Relaxed surfaces of Zr3Gd4O12 (P-1)

Miller indices refer to the conventional cell with roughly a = 6.5 Å, b = 6.5 Å, c = 6.5 Å, alpha = 99.2°, beta = 99.2°, gamma = 99.2°. A slab's termination, or an adsorbate's site, needn't be the most stable one. Unless it was free, the lattice is the bulk crystal's, which may come from another functional.

A (111) slab with H added as an adsorbate (24 Gd, 1 H, 72 O and 18 Zr atoms, net moment 1 μB), relaxed in r2SCAN with the first 38 atoms held:
115
Lattice="9.7976 0 0 0.36 17.2433 0 0 0 24.167" pbc="T T F"
O 6.237 1.318 6.845
O 1.518 9.939 6.846
O 3.054 2.073 6.924
O 8.133 10.694 6.925
O 5.847 4.554 7.082
O 2.076 5.881 7.101
O 8.582 7.252 7.1
O 1.128 13.175 7.082
O 7.153 14.501 7.101
O 3.864 15.875 7.101
O 8.957 3.949 7.265
O 4.238 12.57 7.266
Gd 1.545 3.75 7.593
Zr 7.648 5.467 7.606
Gd 0.993 7.8 7.612
Gd 6.623 12.372 7.593
Zr 2.929 14.088 7.606
Gd 6.072 16.422 7.612
Zr 4.933 2.638 7.703
Zr 10.011 11.259 7.704
Gd 4.177 6.119 7.939
Gd 9.255 14.741 7.94
Zr 2.374 0.291 8.038
Gd 8.171 1.822 7.957
Zr 7.453 8.913 8.037
Gd 3.452 10.444 7.957
O 0.731 1.581 8.214
O 6.251 7.073 8.2
O 5.81 10.202 8.214
O 1.531 15.695 8.2
O 3.119 8.205 8.411
O 8.198 16.826 8.411
O 3.702 4.04 8.738
O 8.781 12.662 8.738
O 4.272 0.807 8.791
O 9.35 9.428 8.79
O 6.461 2.794 9.18
O 1.741 11.414 9.181
O 8.156 5.47 9.57
O 3.445 14.089 9.561
O 1.205 4.071 9.811
O 6.289 12.695 9.814
O 1.011 7.232 9.936
O 6.091 15.848 9.96
O 2.018 0.093 10.095
O 7.107 8.719 10.095
O 8.463 1.399 10.242
O 4.161 6.491 10.246
O 3.743 10.016 10.24
O 9.229 15.13 10.267
Zr 2.872 8.104 10.513
Zr 7.941 16.754 10.533
Gd 5.849 10.607 10.631
Gd 0.771 1.998 10.653
Gd 6.492 6.599 10.714
Gd 1.775 15.217 10.655
Zr 9.892 5.5 10.817
Zr 5.162 14.103 10.835
Gd 4.104 0.343 11.025
Gd 3.481 4.358 10.992
Gd 9.193 8.986 11.03
Gd 8.551 12.982 10.975
Zr 7.106 2.862 11.149
Zr 2.379 11.465 11.149
O 6.201 0.97 11.428
O 5.821 4.466 11.446
O 1.506 9.565 11.426
O 1.088 13.092 11.419
O 2.84 2.239 11.592
O 7.933 10.877 11.571
O 8.98 3.761 11.711
O 4.233 12.364 11.712
O 8.755 6.906 11.845
O 4.017 15.488 11.851
O 1.801 5.535 12.079
O 6.889 14.133 12.098
O 3.51 8.174 12.488
O 8.582 16.899 12.53
O 0.589 1.543 12.927
O 5.691 10.163 12.873
O 1.528 15.527 12.907
O 6.262 6.913 12.957
O 6.929 2.75 13.242
O 2.123 11.383 13.254
O 4.131 0.706 13.371
O 3.701 3.947 13.379
O 9.232 9.404 13.449
O 8.787 12.524 13.471
Zr 7.583 10.679 13.629
Zr 2.543 2.06 13.664
Gd 1.794 9.141 13.711
Gd 1.069 13.429 13.719
Gd 6.366 0.601 13.765
Gd 5.777 4.801 13.792
Zr 0.371 16.878 13.87
Gd 9.01 3.276 14.016
Zr 2.333 5.523 14.045
Zr 5.032 8.318 13.966
Gd 8.417 7.24 14.063
Gd 4.254 11.777 14.053
Zr 7.391 14.134 14.057
Gd 3.721 15.817 14.087
O 1.008 7.035 14.388
O 6.082 15.654 14.4
O 7.93 5.114 14.542
O 1.402 3.742 14.554
O 4.12 6.424 14.599
O 6.454 12.353 14.559
O 3.161 13.696 14.562
O 9.205 15.049 14.574
O 1.837 0.22 14.717
O 6.91 8.913 14.742
O 3.727 9.652 14.82
O 8.486 1.031 15.033
H 8.377 0.979 15.988

A (111) slab with H added as an adsorbate (24 Gd, 1 H, 72 O and 18 Zr atoms, net moment 1 μB), relaxed in r2SCAN with the first 38 atoms held:
115
Lattice="9.7976 0 0 0.36 17.2433 0 0 0 24.167" pbc="T T F"
O 6.237 1.318 6.845
O 1.518 9.939 6.846
O 3.054 2.073 6.924
O 8.133 10.694 6.925
O 5.847 4.554 7.082
O 2.076 5.881 7.101
O 8.582 7.252 7.1
O 1.128 13.175 7.082
O 7.153 14.501 7.101
O 3.864 15.875 7.101
O 8.957 3.949 7.265
O 4.238 12.57 7.266
Gd 1.545 3.75 7.593
Zr 7.648 5.467 7.606
Gd 0.993 7.8 7.612
Gd 6.623 12.372 7.593
Zr 2.929 14.088 7.606
Gd 6.072 16.422 7.612
Zr 4.933 2.638 7.703
Zr 10.011 11.259 7.704
Gd 4.177 6.119 7.939
Gd 9.255 14.741 7.94
Zr 2.374 0.291 8.038
Gd 8.171 1.822 7.957
Zr 7.453 8.913 8.037
Gd 3.452 10.444 7.957
O 0.731 1.581 8.214
O 6.251 7.073 8.2
O 5.81 10.202 8.214
O 1.531 15.695 8.2
O 3.119 8.205 8.411
O 8.198 16.826 8.411
O 3.702 4.04 8.738
O 8.781 12.662 8.738
O 4.272 0.807 8.791
O 9.35 9.428 8.79
O 6.461 2.794 9.18
O 1.741 11.414 9.181
O 8.121 5.467 9.572
O 3.44 14.09 9.567
O 1.194 4.08 9.813
O 6.284 12.7 9.8
O 0.998 7.237 9.948
O 6.094 15.842 9.948
O 2.028 0.107 10.101
O 7.105 8.723 10.097
O 8.474 1.389 10.245
O 9.237 15.116 10.245
O 4.153 6.503 10.252
O 3.75 10.008 10.255
Zr 2.862 8.109 10.517
Zr 7.945 16.741 10.52
Gd 5.857 10.625 10.602
Gd 0.785 1.997 10.674
Gd 6.47 6.607 10.721
Gd 1.774 15.236 10.689
Zr 9.837 5.473 10.81
Zr 5.165 14.12 10.824
Gd 4.107 0.375 11.04
Gd 3.452 4.387 11.002
Gd 9.203 8.972 11.026
Gd 8.565 12.994 10.967
Zr 7.099 2.85 11.138
Zr 2.382 11.481 11.157
O 6.223 0.949 11.434
O 5.838 4.471 11.426
O 1.519 9.565 11.439
O 1.092 13.096 11.42
O 2.876 2.273 11.625
O 7.943 10.878 11.555
O 8.954 3.737 11.704
O 4.238 12.371 11.713
O 8.7 6.903 11.848
O 4.035 15.507 11.848
O 1.701 5.54 12.081
O 6.884 14.111 12.09
O 3.496 8.11 12.533
O 8.561 16.774 12.504
O 0.583 1.522 12.912
O 5.706 10.179 12.854
O 1.536 15.536 12.928
O 6.18 6.895 13.011
O 6.863 2.757 13.249
O 3.708 4.227 13.326
O 2.138 11.394 13.256
O 4.153 0.712 13.415
O 9.253 9.407 13.433
O 8.806 12.513 13.456
Zr 7.646 10.717 13.606
Zr 2.55 1.953 13.723
Gd 1.807 9.152 13.72
Gd 1.069 13.472 13.729
Gd 6.481 0.543 13.754
Gd 5.841 4.75 13.764
Zr 5.109 8.473 13.904
Zr 2.205 5.465 14.01
Zr 10.083 16.94 13.951
Gd 8.981 3.126 14.054
Gd 8.434 7.219 14.073
Gd 4.257 11.836 14.052
Zr 7.394 14.14 14.054
Gd 3.704 15.823 14.072
O 0.993 7.074 14.428
O 6.08 15.631 14.404
O 1.351 3.752 14.523
O 7.957 5.091 14.542
O 6.472 12.35 14.552
O 3.164 13.706 14.585
O 9.197 15.015 14.592
O 1.847 0.239 14.737
O 6.953 8.946 14.734
O 8.443 1 14.842
O 3.76 9.686 14.827
O 4.078 6.524 14.912
H 3.984 6.657 15.864

A (111) slab with H added as an adsorbate (24 Gd, 1 H, 72 O and 18 Zr atoms, net moment 1 μB), relaxed in r2SCAN with the first 38 atoms held:
115
Lattice="9.7976 0 0 0.36 17.2433 0 0 0 24.167" pbc="T T F"
O 6.237 1.318 6.845
O 1.518 9.939 6.846
O 3.054 2.073 6.924
O 8.133 10.694 6.925
O 5.847 4.554 7.082
O 2.076 5.881 7.101
O 8.582 7.252 7.1
O 1.128 13.175 7.082
O 7.153 14.501 7.101
O 3.864 15.875 7.101
O 8.957 3.949 7.265
O 4.238 12.57 7.266
Gd 1.545 3.75 7.593
Zr 7.648 5.467 7.606
Gd 0.993 7.8 7.612
Gd 6.623 12.372 7.593
Zr 2.929 14.088 7.606
Gd 6.072 16.422 7.612
Zr 4.933 2.638 7.703
Zr 10.011 11.259 7.704
Gd 4.177 6.119 7.939
Gd 9.255 14.741 7.94
Zr 2.374 0.291 8.038
Gd 8.171 1.822 7.957
Zr 7.453 8.913 8.037
Gd 3.452 10.444 7.957
O 0.731 1.581 8.214
O 6.251 7.073 8.2
O 5.81 10.202 8.214
O 1.531 15.695 8.2
O 3.119 8.205 8.411
O 8.198 16.826 8.411
O 3.702 4.04 8.738
O 8.781 12.662 8.738
O 4.272 0.807 8.791
O 9.35 9.428 8.79
O 6.461 2.794 9.18
O 1.741 11.414 9.181
O 8.143 5.456 9.565
O 3.439 14.077 9.573
O 1.202 4.065 9.803
O 6.282 12.678 9.824
O 6.077 15.847 9.928
O 1.003 7.221 9.955
O 2.03 0.098 10.091
O 7.095 8.721 10.106
O 8.453 1.386 10.247
O 9.257 15.142 10.237
O 4.137 6.503 10.26
O 3.757 10.001 10.272
Zr 2.843 8.115 10.517
Zr 7.935 16.729 10.518
Gd 0.764 1.981 10.624
Gd 6.481 6.608 10.69
Gd 5.872 10.603 10.708
Gd 1.781 15.228 10.703
Zr 9.863 5.467 10.821
Zr 5.168 14.106 10.827
Gd 8.564 13.039 10.945
Gd 4.11 0.354 11.028
Gd 3.461 4.355 10.975
Gd 9.172 8.96 11.042
Zr 7.087 2.856 11.144
Zr 2.383 11.479 11.157
O 6.214 0.951 11.421
O 5.795 4.482 11.424
O 1.129 13.109 11.427
O 1.477 9.59 11.452
O 8.023 10.919 11.51
O 2.847 2.246 11.563
O 8.945 3.728 11.702
O 4.289 12.319 11.74
O 8.725 6.844 11.844
O 4.031 15.513 11.849
O 1.772 5.467 12.094
O 6.876 14.222 12.054
O 3.406 8.139 12.53
O 8.549 16.768 12.51
O 0.606 1.525 12.865
O 6.232 6.952 12.934
O 1.544 15.546 12.952
O 5.881 10.077 13.067
O 6.824 2.772 13.245
O 2.154 11.397 13.254
O 8.791 12.692 13.287
O 4.138 0.771 13.44
O 9.085 9.296 13.416
O 3.692 3.888 13.462
Zr 2.497 2.047 13.621
Zr 7.771 10.935 13.597
Gd 6.494 0.556 13.708
Gd 5.769 4.835 13.722
Gd 1.683 9.213 13.769
Gd 1.106 13.459 13.77
Gd 8.965 3.139 14.04
Zr 4.889 8.233 13.958
Zr 7.405 14.253 14.024
Zr 10.102 16.943 13.978
Zr 2.269 5.48 14.051
Gd 8.429 7.128 14.08
Gd 4.296 11.775 14.061
Gd 3.696 15.851 14.072
O 0.968 7.011 14.4
O 6.073 15.71 14.411
O 7.878 5.037 14.547
O 6.499 12.468 14.509
O 3.225 13.706 14.545
O 1.358 3.703 14.567
O 4.067 6.368 14.592
O 9.214 15.075 14.63
O 1.825 0.281 14.748
O 8.436 1.038 14.818
O 3.703 9.635 14.821
O 6.682 8.261 15.252
H 6.715 8.654 16.128

A (111) slab (24 Gd, 72 O and 18 Zr atoms), relaxed in r2SCAN with the first 38 atoms held:
114
Lattice="9.7976 0 0 0.36 17.2433 0 0 0 24.167" pbc="T T F"
O 6.237 1.318 6.845
O 1.518 9.939 6.846
O 3.054 2.073 6.924
O 8.133 10.694 6.925
O 5.847 4.554 7.082
O 2.076 5.881 7.101
O 8.582 7.252 7.1
O 1.128 13.175 7.082
O 7.153 14.501 7.101
O 3.864 15.875 7.101
O 8.957 3.949 7.265
O 4.238 12.57 7.266
Gd 1.545 3.75 7.593
Zr 7.648 5.467 7.606
Gd 0.993 7.8 7.612
Gd 6.623 12.372 7.593
Zr 2.929 14.088 7.606
Gd 6.072 16.422 7.612
Zr 4.933 2.638 7.703
Zr 10.011 11.259 7.704
Gd 4.177 6.119 7.939
Gd 9.255 14.741 7.94
Zr 2.374 0.291 8.038
Gd 8.171 1.822 7.957
Zr 7.453 8.913 8.037
Gd 3.452 10.444 7.957
O 0.731 1.581 8.214
O 6.251 7.073 8.2
O 5.81 10.202 8.214
O 1.531 15.695 8.2
O 3.119 8.205 8.411
O 8.198 16.826 8.411
O 3.702 4.04 8.738
O 8.781 12.662 8.738
O 4.272 0.807 8.791
O 9.35 9.428 8.79
O 6.461 2.794 9.18
O 1.741 11.414 9.181
O 8.158 5.473 9.57
O 3.44 14.095 9.569
O 1.203 4.074 9.811
O 6.282 12.695 9.812
O 1.011 7.221 9.95
O 6.09 15.843 9.951
O 2.028 0.099 10.094
O 7.107 8.721 10.094
O 8.46 1.398 10.241
O 4.155 6.492 10.244
O 3.741 10.02 10.242
O 9.234 15.114 10.244
Zr 2.867 8.113 10.513
Zr 7.947 16.735 10.512
Gd 0.768 1.991 10.632
Gd 5.847 10.613 10.632
Gd 6.486 6.61 10.687
Gd 1.768 15.231 10.688
Zr 9.879 5.485 10.833
Zr 5.161 14.106 10.833
Gd 4.114 0.357 11.034
Gd 3.475 4.36 10.977
Gd 9.193 8.978 11.033
Gd 8.554 12.982 10.978
Zr 7.093 2.856 11.153
Zr 2.374 11.477 11.154
O 6.22 0.95 11.425
O 5.806 4.478 11.423
O 1.5 9.571 11.425
O 1.087 13.099 11.423
O 2.854 2.249 11.573
O 7.933 10.87 11.572
O 8.95 3.747 11.716
O 4.232 12.369 11.716
O 8.757 6.895 11.855
O 4.038 15.517 11.855
O 1.803 5.495 12.097
O 6.882 14.118 12.097
O 3.501 8.177 12.486
O 8.579 16.797 12.486
O 0.611 1.54 12.876
O 6.258 6.929 12.929
O 5.691 10.161 12.876
O 1.539 15.551 12.929
O 6.841 2.765 13.257
O 2.123 11.386 13.256
O 4.151 0.767 13.453
O 3.71 3.895 13.468
O 9.229 9.389 13.454
O 8.789 12.517 13.467
Zr 2.508 2.056 13.629
Zr 7.587 10.678 13.629
Gd 6.508 0.526 13.709
Gd 5.784 4.85 13.727
Gd 1.789 9.146 13.709
Gd 1.065 13.471 13.727
Zr 5.029 8.332 13.963
Zr 10.107 16.954 13.962
Gd 8.967 3.169 14.054
Zr 2.313 5.501 14.06
Gd 8.416 7.219 14.073
Gd 4.249 11.791 14.053
Zr 7.391 14.124 14.06
Gd 3.697 15.841 14.073
O 1.003 7.02 14.401
O 6.082 15.642 14.401
O 1.378 3.716 14.566
O 7.886 5.09 14.566
O 4.114 6.414 14.585
O 6.457 12.338 14.566
O 3.167 13.71 14.565
O 9.192 15.036 14.585
O 1.829 0.274 14.742
O 6.907 8.897 14.743
O 8.443 1.03 14.822
O 3.725 9.651 14.822
